Relaxed surfaces of PtNi3 (Pm-3m)

Miller indices refer to the conventional cell with roughly a = 3.6 Å. A slab's termination, or an adsorbate's site, needn't be the most stable one. Unless it was free, the lattice is the bulk crystal's, which may come from another functional.

A (111) slab (15 Ni and 5 Pt atoms, net moment 15.2 μB), relaxed in r2SCAN:
20
Lattice="5.1234 0 0 2.5617 4.437 0 0 0 22.5865" pbc="T T F"
Pt 0 0 7.102
Ni 2.562 0.044 7.141
Ni 1.319 2.196 7.141
Ni 3.804 2.196 7.141
Ni 1.282 0.74 9.194
Ni 3.842 0.74 9.194
Ni 2.562 2.957 9.194
Pt 5.123 2.958 9.209
Pt 2.562 1.479 11.293
Ni 5.123 1.479 11.293
Ni 3.843 3.698 11.293
Ni 6.404 3.698 11.293
Pt 0 0 13.378
Ni 2.562 0.001 13.393
Ni 1.282 2.218 13.393
Ni 3.842 2.218 13.393
Ni 1.319 0.762 15.446
Ni 3.804 0.762 15.446
Ni 2.562 2.914 15.446
Pt 5.123 2.958 15.485

A (221) slab (27 Ni and 9 Pt atoms, net moment 26.9 μB), relaxed in r2SCAN with the first 16 atoms held:
36
Lattice="5.1234 0 0 2.5617 7.6852 0 0 0 24.4846" pbc="T T F"
Pt 2.562 5.977 10.129
Ni 5.123 5.977 10.129
Ni 1.281 3.843 10.733
Ni 3.843 3.843 10.733
Ni 2.562 1.708 11.337
Pt 5.123 1.708 11.337
Ni 3.843 7.258 11.94
Ni 6.404 7.258 11.94
Ni 2.562 5.123 12.544
Pt 5.123 5.123 12.544
Ni 1.281 2.989 13.148
Ni 3.843 2.989 13.148
Pt 2.562 0.854 13.752
Ni 5.123 0.854 13.752
Ni 3.843 6.404 14.356
Ni 6.404 6.404 14.356
Ni 1.205 1.217 7.3
Ni 3.919 1.217 7.3
Ni 2.562 6.821 7.737
Pt 5.123 6.822 7.718
Ni 3.885 4.706 8.348
Ni 6.362 4.706 8.348
Pt 2.562 2.635 8.856
Ni 5.123 2.652 8.885
Ni 1.285 0.452 9.526
Ni 3.839 0.452 9.526
Pt 2.562 4.235 14.945
Ni 5.123 4.232 14.951
Ni 1.279 2.079 15.593
Ni 3.845 2.079 15.593
Pt 2.562 7.637 16.188
Ni 5.123 7.627 16.163
Ni 3.879 5.554 16.738
Ni 6.367 5.554 16.738
Pt 5.123 3.434 17.312
Ni 2.562 3.466 17.265

A (110) slab (24 Ni and 8 Pt atoms, net moment 23.8 μB), relaxed in r2SCAN:
32
Lattice="5.1234 0 0 0 7.2456 0 0 0 24.4669" pbc="T T F"
Ni 1.353 5.434 7.347
Ni 3.77 5.434 7.347
Ni 2.562 0.04 8.393
Pt 0 0.05 8.377
Pt 0 3.573 8.377
Ni 2.562 3.582 8.393
Ni 1.289 1.811 9.651
Ni 3.835 1.811 9.651
Ni 1.273 5.434 9.653
Ni 3.851 5.434 9.653
Ni 0 0.019 10.958
Pt 2.562 0.002 10.964
Ni 0 3.604 10.958
Pt 2.562 3.621 10.964
Ni 1.281 1.811 12.242
Ni 3.842 1.811 12.242
Ni 1.28 5.434 12.225
Ni 3.843 5.434 12.225
Pt 0 3.625 13.503
Ni 2.562 3.642 13.509
Pt 0 7.243 13.503
Ni 2.562 7.226 13.509
Ni 1.289 1.811 14.814
Ni 3.834 1.811 14.814
Ni 1.273 5.434 14.816
Ni 3.85 5.434 14.816
Ni 0 3.663 16.074
Pt 2.562 3.673 16.089
Ni 0 7.205 16.074
Pt 2.562 7.195 16.089
Ni 1.209 1.811 17.12
Ni 3.915 1.811 17.12

A (211) slab (21 Ni and 7 Pt atoms, net moment 21 μB), relaxed in r2SCAN with the first 12 atoms held:
28
Lattice="5.1234 0 0 0 6.2749 0 0 0 23.8336" pbc="T T F"
Ni 1.281 2.092 10.068
Ni 3.843 2.092 10.068
Pt 0 4.183 10.808
Ni 2.562 4.183 10.808
Ni 1.281 0 11.547
Ni 3.843 0 11.547
Ni 0 2.092 12.287
Pt 2.562 2.092 12.287
Ni 1.281 4.183 13.026
Ni 3.843 4.183 13.026
Pt 0 0 13.766
Ni 2.562 0 13.766
Ni 1.268 0.033 7.247
Ni 3.856 0.033 7.247
Pt 0 2.112 7.852
Ni 2.562 2.127 7.897
Ni 1.309 4.149 8.547
Ni 3.814 4.149 8.547
Pt 2.562 6.228 9.348
Ni 0 6.256 9.323
Ni 1.277 2.135 14.495
Ni 3.846 2.135 14.495
Ni 0 4.201 15.235
Pt 2.562 4.242 15.338
Ni 1.302 0.047 15.963
Ni 3.821 0.047 15.963
Ni 2.562 2.017 16.574
Pt 0 2.093 16.658
